Relaxed structures: amorphous SiO2/HfO2 with an oxide layer of 50% Ca and 50% Mo

Each slab has the added oxide between SiO2 below and HfO2 above. Learned potentials melted, quenched and relaxed it. DFT then relaxed only its middle, for up to 12 steps.

A slab (Ca4Hf24Mo4O112Si24), relaxed in r2SCAN:
168
Lattice="10.5 0 0 0 10.5 0 0 0 30" pbc="T T F"
O 8.244 7.063 5.346
O 8.393 4.509 5.356
O 7.973 9.884 5.431
O 0.347 5.81 5.567
O 7.394 2.097 5.698
O 5.726 4.216 5.831
O 3.001 4.612 5.86
Si 9.213 5.822 5.883
O 9.852 1.128 6.034
Si 7.237 3.66 6.135
Si 8.248 0.815 6.207
Si 8.273 8.459 6.188
O 0.649 3.451 6.278
Si 1.443 4.853 6.371
O 4.195 2.248 6.467
Si 4.308 3.884 6.554
O 9.821 8.393 6.624
Si 0.405 1.994 6.915
O 1.873 1.411 7.165
O 1.326 9.439 7.434
O 9.158 5.789 7.509
Si 3.43 1.327 7.555
O 7.431 8.527 7.603
O 7.485 3.846 7.748
O 3.8 10.243 7.66
O 7.784 0.582 7.761
O 1.698 5.361 7.901
Si 0.031 8.687 8.027
O 4.382 4.26 8.158
O 3.086 7.684 8.222
O 10.147 2.132 8.31
Si 2.68 9.255 8.282
Si 8.338 4.94 8.606
Si 7.905 9.722 8.642
Si 1.965 6.646 8.84
O 0.535 7.417 8.897
O 3.798 1.893 9.027
O 9.495 9.501 8.971
Si 4.258 3.358 9.549
O 7.498 5.848 9.626
O 9.216 4.04 9.7
Si 9.959 2.59 9.826
O 2.511 9.543 9.883
O 7.116 9.873 9.984
O 2.671 6.198 10.176
O 5.631 3.504 10.367
O 9.402 1.306 10.642
O 0.794 3.005 10.619
O 3.204 3.766 10.735
Ca 5.71 6.812 10.736
O 5.048 8.865 11.019
Si 6.032 10.09 11.204
O 5.571 1.143 11.266
Si 2.1 9.391 11.446
O 1.109 0.132 11.623
Si 1.858 3.682 11.593
Si 6.111 2.623 11.719
Ca 8.252 5.061 11.697
Si 2.18 6.53 11.674
O 1.35 7.915 11.653
Si 10.056 0.464 11.869
O 7.618 3.009 11.96
O 1.354 5.195 12.073
O 7.579 7.435 12.248
O 9.376 9.542 12.175
O 3.607 6.79 12.395
O 6.883 9.988 12.593
O 3.149 9.395 12.712
O 5.941 5.539 12.817
Si 8.043 8.904 12.819
O 1.882 2.845 12.985
O 5.243 3.049 13.072
O 10.077 1.414 13.191
Si 3.727 8.05 13.446
Si 5.271 4.449 13.878
O 8.742 5.569 14.047
Hf 6.834 6.825 14.228
O 5.12 8.003 14.239
Mo 0.597 2.464 14.325
O 8.091 8.526 14.393
O 3.806 4.754 14.504
O 2.53 7.605 14.505
O 9.538 3.068 15.077
O 1.036 4.361 15.07
O 6.27 4.862 15.149
O 0.266 9.089 15.261
O 1.332 1.407 15.382
Mo 9.684 5.011 15.457
O 4.823 1.175 15.691
O 10.392 6.588 15.987
Mo 1.575 8.209 15.963
Hf 2.875 4.85 16.247
O 7.015 7.091 16.246
O 2.706 9.489 16.446
Ca 8.93 8.462 16.484
O 8.569 4.749 16.766
O 3.039 2.948 16.865
O 2.225 6.661 16.969
Ca 5.506 8.842 17.077
Mo 4.583 1.754 17.259
O 4.499 5.368 17.336
Hf 6.465 5.413 17.261
O 5.615 3.147 17.709
O 0.727 8.393 17.826
O 1.138 4.518 17.879
O 5.603 0.458 18.134
O 0.626 0.921 18.118
O 7.568 9.321 18.12
O 3.163 1.093 18.447
Hf 2.107 9.861 18.49
O 6.064 7.175 18.625
Hf 1.795 2.742 18.657
Hf 0.912 6.379 18.724
O 3.825 8.91 18.8
O 9.19 6.647 18.896
O 7.19 4.599 19.079
O 8.318 1.609 19.257
O 3.288 3.6 19.514
Hf 7.788 7.969 19.582
Hf 6.881 0.372 19.731
Hf 9.993 0.759 19.73
Hf 5.153 3.861 19.855
O 2.451 6.794 19.963
Hf 4.436 7.441 19.991
O 1.025 9.766 20.185
Hf 8.755 4.905 20.288
O 8.765 9.621 20.31
O 5.876 2.073 20.373
O 0.776 2.186 20.402
O 0.247 5.327 20.389
O 5.344 5.715 20.523
O 6.145 8.938 20.646
O 7.867 6.422 21.322
O 10.133 7.534 21.734
O 9.436 3.535 21.751
O 4.46 3.918 21.96
Hf 0.385 9.448 22.034
O 4.477 0.538 22.12
O 7.091 0.536 22.069
O 9.798 0.641 22.098
O 6.988 3.983 22.079
O 4.527 7.388 22.084
O 1.706 4.011 22.303
Hf 1.036 6.007 22.286
Hf 5.967 2.264 22.456
Hf 6.073 5.798 22.486
O 1.778 0.352 22.628
Hf 0.635 2.209 22.563
O 1.799 7.955 22.833
Hf 5.874 9.477 22.799
Hf 8.649 7.219 23.157
O 6.673 7.746 23.288
Hf 8.56 3.911 23.481
O 9.952 5.644 23.493
Hf 8.427 0.598 23.634
Hf 3.253 4.013 23.605
O 9.387 9.119 23.596
Hf 3.493 7.36 23.742
Hf 3.353 0.734 23.767
O 4.6 2.335 23.996
O 7.321 2.35 23.964
O 4.678 5.626 24.005
O 7.522 5.585 23.983
O 2.224 5.769 24.047
O 9.796 2.268 24.116
O 2.122 2.344 24.168
O 4.054 9.315 24.191
O 6.811 10.155 24.374

A slab (Ca4Hf24Mo4O112Si24), relaxed in r2SCAN:
168
Lattice="10.5 0 0 0 10.5 0 0 0 30" pbc="T T F"
O 4.413 2.258 5.401
O 3.94 5.146 5.451
O 2.058 3.404 5.59
O 4.41 7.723 5.705
O 5.436 10.142 5.792
O 2.868 0.084 5.862
Si 3.628 3.621 5.935
O 1.858 6.798 5.86
O 9.622 7.086 5.909
Si 4.308 0.776 6.149
O 0.536 1.276 6.098
O 7.02 7.79 6.067
Si 3.434 6.524 6.187
O 0.703 9.109 6.279
O 10.113 3.799 6.43
Si 5.616 8.594 6.356
Si 0.883 2.815 6.519
O 7.891 5.193 6.54
Si 0.564 7.515 6.537
Si 1.424 10.497 6.598
Si 8.194 6.815 6.66
Si 8.693 3.921 7.204
O 8.135 2.381 7.251
O 3.928 3.719 7.524
O 4.317 1.161 7.741
O 3.536 6.479 7.797
O 1.507 2.741 8.035
O 5.439 8.671 7.973
O 0.491 7.145 8.133
O 1.609 0.13 8.22
O 8.406 7.182 8.241
O 6.822 0.281 8.269
Si 7.302 1.797 8.535
Si 4.563 2.6 8.478
O 6.127 2.892 8.576
O 8.848 4.271 8.764
Si 1.221 1.483 9.022
Si 6.03 9.64 9.123
Si 9.74 7.282 9.179
Si 3.281 6.393 9.419
O 10.223 1.39 9.633
O 9.747 8.702 9.907
O 4.174 2.833 10.009
O 2.271 5.234 10.004
O 7.813 1.91 10.079
O 2.703 7.781 10.081
O 7.141 8.944 10.051
O 4.915 10.234 10.124
O 4.721 6.109 10.18
O 2.151 1.338 10.348
Si 9.291 4.675 10.262
O 9.865 6.187 10.297
O 0.181 3.822 10.503
Si 9.196 1.494 10.918
Si 8.538 9.089 10.879
Si 3.247 2.18 11.137
Si 1.449 4.521 11.232
O 8.176 4.641 11.378
O 8.888 0.015 11.457
Si 2.533 8.002 11.708
Si 4.683 10.236 11.732
Si 4.801 6.1 11.817
O 2.496 3.372 11.911
Ca 6.714 3.193 11.971
O 4.236 1.284 12.085
O 9.199 2.369 12.226
O 8.241 8.194 12.193
O 3.507 9.262 12.156
O 3.341 6.673 12.346
O 5.875 7.17 12.355
O 1.16 8.291 12.39
O 5.023 4.695 12.535
O 6.048 9.821 12.505
O 0.96 5.149 12.608
Si 6.77 8.373 12.84
Ca 9.519 4.235 13.452
Ca 2.856 4.844 13.864
O 7.227 4.197 14.164
O 7.029 8.403 14.448
Ca 1.14 9.111 14.39
O 9.431 10.128 14.585
O 4.694 3.136 14.674
O 1.701 6.565 14.917
O 10.373 2.665 15.129
Mo 5.767 4.372 15.126
O 6.968 0.716 15.232
O 4.777 5.95 15.29
Mo 7.907 9.812 15.322
O 9.754 5.613 15.419
O 2.371 3.609 15.94
O 1.895 0.821 16.081
O 2.908 8.803 16.065
Mo 0.572 6.383 16.249
O 0.023 8.176 16.186
Mo 1.107 2.459 16.31
Hf 4.089 7.318 16.742
O 6.181 4.085 16.854
O 5.537 8.68 17.04
O 8.183 9.372 17.068
O 2.355 6.237 17.293
O 0.469 4.661 17.418
Hf 2.703 10.008 17.604
O 0.505 2.066 18
Hf 9.905 8.8 18.1
O 10.396 6.883 18.285
O 4.326 0.518 18.395
O 7.314 0.945 18.364
O 4.634 5.992 18.372
O 7.701 6.148 18.502
O 0.939 9.944 18.477
Hf 6.101 9.904 18.497
O 3.414 8.381 18.67
Hf 6.25 4.744 18.785
Hf 2.179 4.871 18.788
Hf 9.534 5.07 18.912
O 3.151 3.195 18.995
O 8.121 3.65 19.073
O 8.619 8.903 19.592
O 5.768 3.164 19.912
O 0.572 3.98 19.853
O 5.921 8.46 19.911
Hf 4.209 1.831 20.024
Hf 7.557 1.93 19.993
Hf 0.688 1.963 20.014
Hf 4.253 7.19 20.046
Hf 7.662 7.329 20.186
O 2.65 5.956 20.406
O 5.911 0.673 20.54
O 2.39 0.983 20.522
O 9.435 1.179 20.473
O 5.953 5.956 20.557
O 9.234 6.023 20.616
O 0.66 2.017 22.21
O 4.161 2.015 22.208
O 7.662 2.015 22.208
O 0.66 7.268 22.218
O 4.16 7.266 22.213
O 7.665 7.265 22.216
O 0.663 4.742 22.41
O 4.161 4.741 22.409
O 7.664 4.74 22.408
O 0.663 9.99 22.407
O 4.163 9.989 22.405
O 7.667 9.988 22.408
Hf 2.413 0.604 22.693
Hf 5.915 0.603 22.692
Hf 9.414 0.604 22.695
Hf 2.412 5.856 22.701
Hf 5.914 5.853 22.699
Hf 9.413 5.856 22.702
Hf 0.662 3.268 23.796
Hf 4.162 3.266 23.794
Hf 7.663 3.266 23.794
Hf 0.663 8.521 23.8
Hf 4.163 8.519 23.797
Hf 7.665 8.518 23.799
O 2.415 1.973 24.164
O 5.913 1.974 24.162
O 9.41 1.972 24.167
O 2.411 4.414 24.224
O 5.913 4.414 24.222
O 9.413 4.413 24.224
O 2.418 7.225 24.173
O 5.91 7.226 24.167
O 9.411 7.223 24.176
O 2.412 9.666 24.22
O 5.915 9.666 24.219
O 9.415 9.665 24.223

A slab (Ca4Hf24Mo4O112Si24), relaxed in r2SCAN:
168
Lattice="10.5 0 0 0 10.5 0 0 0 30" pbc="T T F"
O 0.461 9.756 5.264
O 0.655 1.933 5.37
O 9.621 7.134 5.459
O 3.019 0.403 5.697
O 9.746 4.379 5.763
Si 1.363 0.512 5.873
O 8.379 9.39 5.948
Si 9.87 8.713 5.958
Si 10.28 2.947 6.354
Si 9.252 5.818 6.407
O 5.738 10.232 6.377
O 7.651 5.815 6.813
O 3.642 8.702 6.815
Si 4.124 10.233 6.754
O 8.962 2.128 6.892
O 4.944 6.432 6.891
Si 7.14 9.61 7.005
O 2.16 6.698 7.354
O 0.056 8.493 7.411
O 1.25 0.537 7.49
Si 3.674 7.267 7.526
Si 6.43 6.566 7.605
O 0.745 3.134 7.67
O 6.796 8.162 7.668
O 10.139 5.967 7.763
Si 0.728 7.141 8.006
O 7.773 0.113 8.118
O 4.055 0.388 8.248
Si 8.644 1.46 8.344
Si 0.999 1.764 8.527
O 6.143 5.999 9.127
O 3.961 7.389 9.121
O 10.058 1.298 9.164
O 7.804 2.414 9.339
Si 3.725 1.325 9.516
O 2.219 1.943 9.509
O 4.731 2.598 9.561
O 1.043 7.356 9.569
Si 4.861 6.411 10.064
O 9.289 8.407 10.422
O 4.266 4.996 10.61
Si 10.451 7.416 10.776
O 3.813 0.517 10.898
Si 7.828 2.811 10.917
Si 4.96 3.543 10.874
O 10.039 5.851 11.004
O 6.549 3.783 11.087
Ca 7.735 9.571 11.183
O 5.164 7.356 11.336
O 9.19 3.511 11.442
O 7.708 1.425 11.786
O 4.386 2.726 12.157
Si 9.757 4.829 12.196
O 0.635 7.78 12.221
Si 3.772 1.207 12.408
O 7.369 7.872 12.573
Si 5.923 7.289 12.769
O 4.853 0.161 13.143
O 0.548 4.487 13.151
O 8.72 5.55 13.242
O 5.828 5.677 13.23
O 2.866 8.848 13.155
O 2.452 1.213 13.252
O 8.693 10.087 13.295
Si 1.562 7.98 13.537
O 7.601 3.315 13.62
Mo 8.298 1.256 13.719
O 5.182 8.128 13.944
Si 4.187 9.395 13.906
O 2.029 6.482 14.06
Ca 9.071 7.851 14.055
Mo 7.14 4.92 14.255
O 9.791 1.766 14.442
Si 1.134 5.205 14.484
O 0.641 8.749 14.589
Ca 1.256 0.428 14.906
O 7.112 1.066 14.969
O 7.493 6.564 15.271
O 10.359 5.823 15.365
O 3.76 9.852 15.417
O 1.883 4.178 15.529
O 6.441 4.225 15.684
O 2.162 1.762 16.808
Ca 6.601 2.29 16.805
Si 10.205 5.46 16.946
Si 4.379 9.701 16.922
O 5.408 8.462 16.971
O 10.256 3.808 17.063
Hf 6.937 7.232 17.108
O 8.44 8.88 17.134
O 0.335 10.361 17.245
Mo 1.615 3.363 17.257
O 5.252 0.514 17.397
O 8.55 1.256 17.425
O 8.848 6.049 17.605
O 1.055 5.84 17.737
O 5.848 5.771 17.807
O 3.136 9.636 17.961
Mo 9.156 10.273 18.011
O 2.808 4.066 18.318
Hf 1.771 0.37 18.84
O 0.881 2.332 18.949
O 6.596 2.309 19.105
O 7.168 7.414 19.302
O 7.43 10.139 19.346
Hf 5.53 0.649 19.41
O 3.551 1.421 19.46
O 0.058 7.431 19.547
O 3.562 6.784 19.553
O 10.29 10.344 19.588
Hf 1.661 5.926 19.69
Hf 5.512 5.903 19.723
Hf 8.885 6.184 19.704
O 10.266 4.796 20.041
O 7.382 4.939 20.252
O 2.031 9.582 20.493
O 4.975 4.198 20.575
O 5.188 9.556 20.645
Hf 0.237 2.989 20.806
O 2.047 4.282 20.835
Hf 3.496 2.851 20.898
Hf 6.969 3.107 20.876
Hf 3.576 8.301 20.937
Hf 7.205 8.755 20.931
Hf 0.065 8.802 21.013
O 8.837 2.356 21.23
O 5.379 1.768 21.377
O 5.395 7.143 21.401
O 1.802 7.155 21.421
O 8.763 7.174 21.426
O 1.762 1.778 21.45
O 8.835 9.66 21.506
O 0.075 3.044 23.05
O 3.572 3.045 23.047
O 7.074 3.046 23.047
O 0.078 8.296 23.043
O 3.575 8.295 23.045
O 7.078 8.297 23.044
O 0.074 0.517 23.243
O 3.574 0.518 23.24
O 7.077 0.52 23.241
O 0.072 5.768 23.244
O 3.575 5.769 23.243
O 7.073 5.768 23.242
Hf 1.824 1.632 23.531
Hf 5.325 1.633 23.529
Hf 8.826 1.633 23.533
Hf 1.824 6.882 23.527
Hf 5.324 6.884 23.529
Hf 8.822 6.882 23.53
Hf 0.073 4.296 24.634
Hf 3.574 4.296 24.632
Hf 7.072 4.296 24.632
Hf 0.075 9.544 24.631
Hf 3.574 9.546 24.629
Hf 7.075 9.547 24.629
O 1.825 3 25.004
O 5.324 3 25.002
O 8.826 3.001 25.004
O 1.824 8.25 24.998
O 5.327 8.252 25
O 8.825 8.251 25.001
O 1.825 0.191 25.057
O 5.324 0.192 25.054
O 8.824 0.193 25.059
O 1.824 5.442 25.055
O 5.324 5.442 25.056
O 8.821 5.442 25.058

A slab (Ca4Hf24Mo4O112Si24), relaxed in r2SCAN:
168
Lattice="10.5 0 0 0 10.5 0 0 0 30" pbc="T T F"
O 3.448 8.718 5.309
O 6.03 9.548 5.439
O 0.634 7.739 5.464
O 8.596 8.468 5.798
O 4.009 0.845 5.905
Si 2.166 7.961 6.035
Si 4.506 9.771 6.02
O 7.993 0.663 6.07
O 9.42 3.087 6.189
Si 7.485 9.611 6.212
O 9.349 5.873 6.28
O 2.666 6.396 6.261
O 3.148 3.468 6.373
Si 9.773 7.464 6.353
O 10.472 0.589 6.455
Si 9.185 1.55 6.748
Si 3.411 1.947 6.968
Si 9.834 4.478 6.994
Si 2.521 4.906 6.969
O 0.948 4.583 7.143
O 1.863 9.152 7.149
Si 1.078 0.036 7.511
O 2.069 1.305 7.626
O 4.611 9.432 7.618
O 7.209 9.273 7.775
O 10.144 7.732 7.93
O 8.902 1.745 8.349
O 4.399 2.02 8.265
O 3.348 5.159 8.326
O 9.188 4.302 8.483
Si 5.838 8.989 8.573
O 0.243 10.16 8.851
O 5.655 7.423 8.961
Si 10.34 8.646 9.264
Si 9.149 2.977 9.401
Si 4.229 2.01 9.873
Si 3.489 4.916 9.903
O 5.858 9.729 9.978
O 8.979 8.886 10.139
O 0.065 2.814 10.207
O 0.973 7.935 10.154
O 3.46 3.351 10.307
O 5.031 5.255 10.257
O 7.536 6.307 10.265
Si 5.925 6.614 10.359
O 7.991 3.162 10.524
O 3.272 0.877 10.58
O 5.694 1.703 10.574
O 2.268 5.699 10.578
Si 6.058 0.231 11.184
O 10.107 6.028 11.242
Si 1.143 6.701 11.237
Si 8.54 6.318 11.536
Si 8.717 9.167 11.714
Si 0.368 2.726 11.801
O 5.481 7.158 11.809
O 7.536 10.377 11.872
Si 8.011 3.472 12.137
Si 3.409 0.609 12.181
O 0.808 1.244 12.206
O 8.305 7.726 12.327
O 4.926 10.44 12.339
O 1.525 3.686 12.382
O 7.919 5.096 12.443
O 10.075 9.594 12.437
O 9.495 3.025 12.592
O 1.693 7.196 12.62
O 2.397 9.906 12.634
Ca 3.706 7.965 12.913
O 6.863 2.848 13.039
Si 0.837 10.379 13.078
O 3.306 1.864 13.175
Si 2.61 3.313 13.55
Ca 5.728 5.19 13.473
O 3.713 4.392 13.799
Ca 7.371 0.959 14.199
O 8.321 9.343 14.608
O 0.8 10.473 14.652
O 4.614 6.883 14.784
O 1.587 3.009 14.902
O 9.186 2.285 15.039
O 5.425 9.93 14.983
O 7.905 6.57 15.151
Mo 8.261 8.107 15.831
Mo 0.087 2.665 15.922
O 2.127 7.162 16.012
Mo 3.784 6.776 16.335
O 7.064 0.867 16.532
Ca 1.229 9.424 16.515
Mo 5.735 10.254 16.652
O 10.134 4.077 16.909
O 9.771 8.213 16.891
O 6.899 8.572 16.89
O 4.162 5.121 16.954
O 4.364 0.84 17.091
O 0.201 1.311 17.1
O 4.359 8.336 17.121
O 8.489 6.446 18.742
O 3.064 2.958 18.784
O 0.51 6.463 18.816
O 3.177 6.574 18.798
O 0.594 9.794 18.791
O 5.768 9.967 18.795
O 5.607 2.982 18.852
O 5.669 6.443 18.937
O 8.565 9.89 18.855
Hf 4.329 4.714 19.038
Hf 9.816 4.849 18.96
O 3.25 9.934 18.98
Hf 9.857 0.972 19.069
Hf 4.266 1.278 19.145
O 0.098 2.923 19.147
Hf 9.633 8.133 19.101
Hf 4.392 8.204 19.265
O 8.137 1.425 20.121
O 8.151 4.447 20.109
Hf 7.077 6.379 20.292
Hf 7.098 9.95 20.315
Hf 6.843 2.944 20.415
Hf 1.741 2.994 20.366
Hf 1.811 6.479 20.379
Hf 1.842 9.895 20.432
O 2.912 4.718 20.542
O 2.844 1.258 20.638
O 8.159 8.151 20.56
O 0.348 1.003 20.812
O 5.621 1.162 20.812
O 5.64 4.701 20.831
O 0.375 4.806 20.79
O 0.388 8.178 20.807
O 2.958 8.168 20.754
O 5.698 8.271 20.827
O 1.541 2.95 22.495
O 6.791 2.94 22.496
O 1.543 6.438 22.489
O 6.792 6.442 22.493
O 1.543 9.941 22.494
O 6.794 9.936 22.495
O 4.266 2.939 22.688
O 9.514 2.944 22.686
O 4.268 6.439 22.686
O 9.517 6.442 22.683
O 4.267 9.938 22.686
O 9.519 9.944 22.688
Hf 0.131 1.195 22.978
Hf 5.382 1.189 22.979
Hf 0.134 4.693 22.976
Hf 5.383 4.691 22.978
Hf 0.134 8.191 22.974
Hf 5.386 8.189 22.979
Hf 2.797 2.941 24.077
Hf 8.048 2.941 24.079
Hf 2.798 6.438 24.074
Hf 8.051 6.44 24.076
Hf 2.799 9.938 24.076
Hf 8.049 9.939 24.077
O 1.505 1.196 24.448
O 6.754 1.19 24.449
O 6.757 4.693 24.449
O 1.507 8.19 24.445
O 3.945 1.187 24.501
O 9.195 1.192 24.504
O 1.506 4.697 24.451
O 3.948 4.689 24.502
O 9.198 4.691 24.502
O 3.947 8.188 24.502
O 6.758 8.191 24.452
O 9.199 8.19 24.498

A slab (Ca4Hf24Mo4O112Si24), relaxed in r2SCAN:
168
Lattice="10.5 0 0 0 10.5 0 0 0 30" pbc="T T F"
O 0.962 0.732 5.425
O 6.463 9.793 5.371
O 8.982 10.395 5.432
O 8.366 7.775 5.609
O 3.79 0.089 5.653
O 9.45 2.54 5.673
O 7.145 3.904 5.752
Si 7.912 9.303 5.95
Si 9.97 1.032 6.032
O 9.337 5.275 5.982
O 4.889 5.607 6.055
O 4.597 8.189 6.099
Si 5.062 9.721 6.209
Si 2.286 0.317 6.289
O 4.737 3.018 6.295
Si 8.681 3.822 6.32
Si 5.747 4.28 6.487
Si 9.066 6.73 6.664
Si 4.341 6.861 6.96
O 0.046 7.358 6.994
O 1.889 9.407 7
O 2.49 1.681 7.162
O 2.732 6.909 7.305
Si 3.699 2.698 7.485
O 9.979 0.842 7.648
Si 1.471 7.931 7.558
O 7.829 9.237 7.584
O 5.452 10.163 7.748
O 8.748 3.639 7.94
O 8.011 6.479 7.923
O 3.157 4.156 8.025
O 6.177 4.528 8.037
O 5.326 6.929 8.27
Si 6.609 5.971 8.644
Si 6.807 9.943 8.638
O 4.516 2.015 8.704
O 0.675 4.201 8.664
O 7.764 0.742 9.049
Si 9.374 0.742 9.089
Si 9.748 3.576 9.196
O 1.33 8.261 9.177
Si 2.141 4.163 9.282
O 9.958 2.073 9.785
O 6.876 8.845 9.891
O 9.977 10.006 9.918
O 2.148 2.776 10.077
O 5.583 0.26 10.165
Si 5.171 1.818 10.166
O 6.695 5.895 10.248
O 2.039 0.139 10.349
O 2.427 5.384 10.293
O 8.883 4.162 10.446
Si 0.975 9.339 10.362
O 6.457 2.733 10.534
Si 2.432 1.533 11.053
Si 6.127 9.565 11.165
Si 7.827 3.268 11.34
O 4.031 1.775 11.362
O 4.657 4.729 11.499
Si 3.157 5.273 11.728
Si 6.119 5.44 11.689
O 4.82 8.777 11.704
O 0.678 8.916 11.849
O 8.406 2.097 12.244
Ca 9.314 10.364 12.175
O 7.139 4.371 12.349
O 7.046 10.125 12.327
O 1.571 1.788 12.439
O 3.282 6.732 12.425
O 2.281 4.305 12.694
O 5.933 6.673 12.707
Si 4.638 7.664 12.869
Si 1.7 3.025 13.498
Ca 6.705 1.689 13.678
O 0.223 3.474 14.139
O 4.262 8.127 14.319
O 9.809 10.408 14.377
O 5.133 3.483 14.522
Ca 2.272 7.199 14.482
O 10.366 7.523 14.492
O 2.526 2.532 14.793
O 7.11 0.034 15.32
O 8.123 3.042 15.26
O 2.783 5.084 15.263
Mo 10.38 9.045 15.317
O 4.369 0.32 15.485
Mo 9.731 3.429 15.704
Mo 3.943 3.833 15.717
O 1.613 9.271 15.678
Ca 2.283 0.857 16.386
Mo 5.76 10.339 16.382
O 10.335 2.102 16.742
O 9.789 4.899 16.696
O 4.779 4.943 16.936
O 9.515 8.924 16.886
O 3.87 2.42 16.973
O 5.454 8.745 17.226
O 5.984 0.992 17.764
O 0.815 0.186 18.514
O 8.548 3.49 18.707
O 0.528 7.059 18.65
O 3.201 7.147 18.663
O 8.555 7.172 18.748
O 3.602 0.074 18.767
O 8.725 0.172 18.794
O 0.521 3.679 18.792
Hf 4.328 5.37 18.825
Hf 10.016 1.855 18.92
O 3.157 3.692 18.879
Hf 9.826 5.371 18.896
Hf 9.922 8.865 18.883
Hf 4.551 2.087 18.957
Hf 4.54 8.648 19.034
O 5.662 3.928 19.346
O 5.634 6.776 19.47
O 6.202 9.118 20.082
Hf 2.066 0.127 20.199
Hf 7.432 0.182 20.29
O 6.152 1.699 20.262
Hf 7.356 3.465 20.252
Hf 1.841 3.672 20.342
Hf 1.863 7.106 20.256
Hf 7.36 7.284 20.272
O 0.863 8.922 20.381
O 0.852 1.814 20.47
O 0.65 5.421 20.545
O 8.334 5.365 20.613
O 3.379 1.875 20.698
O 8.699 1.889 20.75
O 3.265 5.437 20.736
O 3.364 8.834 20.741
O 8.679 8.893 20.724
O 2.199 0.136 22.403
O 7.452 0.141 22.389
O 2.2 3.625 22.41
O 7.452 3.637 22.389
O 2.202 7.123 22.403
O 7.454 7.135 22.387
O 4.723 0.137 22.587
O 9.977 0.137 22.599
O 4.725 3.635 22.592
O 9.978 3.635 22.602
O 4.726 7.133 22.583
O 9.98 7.138 22.594
Hf 3.605 1.885 22.889
Hf 8.861 1.887 22.881
Hf 3.607 5.383 22.888
Hf 8.863 5.387 22.877
Hf 3.609 8.883 22.88
Hf 8.864 8.887 22.878
Hf 0.945 0.133 23.99
Hf 6.193 0.138 23.972
Hf 0.943 3.632 23.994
Hf 6.197 3.638 23.974
Hf 0.945 7.133 23.988
Hf 6.196 7.137 23.969
O 7.483 1.891 24.346
O 7.484 5.391 24.341
O 7.484 8.888 24.339
O 2.236 1.878 24.367
O 5.044 1.887 24.408
O 10.293 1.885 24.418
O 2.235 5.382 24.362
O 5.045 5.39 24.408
O 10.292 5.387 24.414
O 2.236 8.879 24.351
O 5.045 8.887 24.402
O 10.293 8.885 24.415
